Relaxed structures: LaPtInGa2

One point defect at a time was put into LaPtInGa2: La vacancy; Pt-on-La antisite; Pt vacancy. The perfect cell has 30 atoms. Its lattice was held, and the atoms relaxed.

A neutral La vacancy in LaPtInGa2 (P4/nmm), 30-atom cell, relaxed in r2SCAN:
{"group": "Cmm2", "cell": {"a": 6.276, "b": 18.828, "c": 10.944}, "sites": [["Ga", "2a", 0, 0, 0.8419], ["Ga", "2b", 0, 0.5, 0.1722], ["Ga", "4c", 0.25, 0.25, 0.5006], ["Ga", "4e", 0, 0.1635, 0.1615], ["Ga", "4e", 0, 0.3358, 0.8341], ["Ga", "8f", 0.2343, 0.0824, 0.4958], ["In", "4c", 0.25, 0.25, 0.9977], ["In", "8f", 0.2481, 0.4177, 0.0035], ["La", "2b", 0, 0.5, 0.7246], ["La", "4e", 0, 0.1674, 0.729], ["La", "4e", 0, 0.3352, 0.2711], ["Pt", "2a", 0, 0, 0.6213], ["Pt", "2b", 0, 0.5, 0.3953], ["Pt", "4e", 0, 0.1701, 0.3827], ["Pt", "4e", 0, 0.3346, 0.6106]]}

A neutral La vacancy in LaPtInGa2 (P4/nmm), 30-atom cell, relaxed in PBEsol:
{"group": "Cmm2", "cell": {"a": 6.223, "b": 18.669, "c": 10.867}, "sites": [["Ga", "2a", 0, 0, 0.8424], ["Ga", "2b", 0, 0.5, 0.1718], ["Ga", "4c", 0.25, 0.25, 0.5015], ["Ga", "4e", 0, 0.1632, 0.161], ["Ga", "4e", 0, 0.3354, 0.8342], ["Ga", "8f", 0.2349, 0.0826, 0.496], ["In", "4c", 0.25, 0.25, 0.998], ["In", "8f", 0.2471, 0.4175, 0.0026], ["La", "2b", 0, 0.5, 0.7255], ["La", "4e", 0, 0.1674, 0.7295], ["La", "4e", 0, 0.3347, 0.2711], ["Pt", "2a", 0, 0, 0.6217], ["Pt", "2b", 0, 0.5, 0.3949], ["Pt", "4e", 0, 0.1704, 0.3823], ["Pt", "4e", 0, 0.3351, 0.6108]]}

A neutral Pt-on-La antisite in LaPtInGa2 (P4/nmm), 30-atom cell, relaxed in r2SCAN:
{"group": "Cmm2", "cell": {"a": 6.276, "b": 18.828, "c": 10.944}, "sites": [["Ga", "2a", 0, 0, 0.8442], ["Ga", "2b", 0, 0.5, 0.1606], ["Ga", "4c", 0.25, 0.25, 0.4907], ["Ga", "4e", 0, 0.1631, 0.1586], ["Ga", "4e", 0, 0.3346, 0.8298], ["Ga", "8f", 0.2469, 0.0811, 0.499], ["In", "4c", 0.25, 0.25, 0.9942], ["In", "8f", 0.2483, 0.4164, 0.9984], ["La", "2b", 0, 0.5, 0.7285], ["La", "4e", 0, 0.1677, 0.723], ["La", "4e", 0, 0.3346, 0.2666], ["Pt", "2a", 0, 0, 0.3701], ["Pt", "2a", 0, 0, 0.6264], ["Pt", "2b", 0, 0.5, 0.3831], ["Pt", "4e", 0, 0.1634, 0.3804], ["Pt", "4e", 0, 0.3329, 0.6054]]}

A neutral Pt-on-La antisite in LaPtInGa2 (P4/nmm), 30-atom cell, relaxed in PBEsol:
{"group": "Cmm2", "cell": {"a": 6.223, "b": 18.669, "c": 10.867}, "sites": [["Ga", "2a", 0, 0, 0.8444], ["Ga", "2b", 0, 0.5, 0.1597], ["Ga", "4c", 0.25, 0.25, 0.49], ["Ga", "4e", 0, 0.1623, 0.1589], ["Ga", "4e", 0, 0.334, 0.8299], ["Ga", "8f", 0.2482, 0.0809, 0.5001], ["In", "4c", 0.25, 0.25, 0.9953], ["In", "8f", 0.2474, 0.416, 0.9974], ["La", "2b", 0, 0.5, 0.7298], ["La", "4e", 0, 0.1676, 0.7232], ["La", "4e", 0, 0.3345, 0.2666], ["Pt", "2a", 0, 0, 0.3675], ["Pt", "2a", 0, 0, 0.6262], ["Pt", "2b", 0, 0.5, 0.3819], ["Pt", "4e", 0, 0.1625, 0.3807], ["Pt", "4e", 0, 0.3327, 0.6058]]}

A neutral Pt vacancy in LaPtInGa2 (P4/nmm), 30-atom cell, relaxed in r2SCAN:
{"group": "Cmm2", "cell": {"a": 6.276, "b": 18.828, "c": 10.944}, "sites": [["Ga", "2a", 0, 0, 0.6575], ["Ga", "2b", 0, 0.5, 0.1695], ["Ga", "4c", 0.25, 0.25, 0.5057], ["Ga", "4e", 0, 0.1656, 0.1685], ["Ga", "4e", 0, 0.3364, 0.8432], ["Ga", "8f", 0.2426, 0.0811, 0.511], ["In", "4c", 0.25, 0.25, 0.0078], ["In", "8f", 0.2412, 0.08, 0.9996], ["La", "2a", 0, 0, 0.277], ["La", "2b", 0, 0.5, 0.735], ["La", "4e", 0, 0.1693, 0.7341], ["La", "4e", 0, 0.3346, 0.2833], ["Pt", "2b", 0, 0.5, 0.3957], ["Pt", "4e", 0, 0.1646, 0.3921], ["Pt", "4e", 0, 0.3342, 0.6191]]}

A neutral Pt vacancy in LaPtInGa2 (P4/nmm), 30-atom cell, relaxed in PBEsol:
{"group": "Cmm2", "cell": {"a": 6.223, "b": 18.669, "c": 10.867}, "sites": [["Ga", "2a", 0, 0, 0.6715], ["Ga", "2b", 0, 0.5, 0.1686], ["Ga", "4c", 0.25, 0.25, 0.5048], ["Ga", "4e", 0, 0.1655, 0.1681], ["Ga", "4e", 0, 0.3362, 0.8417], ["Ga", "8f", 0.238, 0.0792, 0.5132], ["In", "4c", 0.25, 0.25, 0.0073], ["In", "8f", 0.2408, 0.08, 0.9974], ["La", "2a", 0, 0, 0.2735], ["La", "2b", 0, 0.5, 0.7359], ["La", "4e", 0, 0.1701, 0.7337], ["La", "4e", 0, 0.3353, 0.2835], ["Pt", "2b", 0, 0.5, 0.3955], ["Pt", "4e", 0, 0.1638, 0.3921], ["Pt", "4e", 0, 0.3351, 0.6171]]}
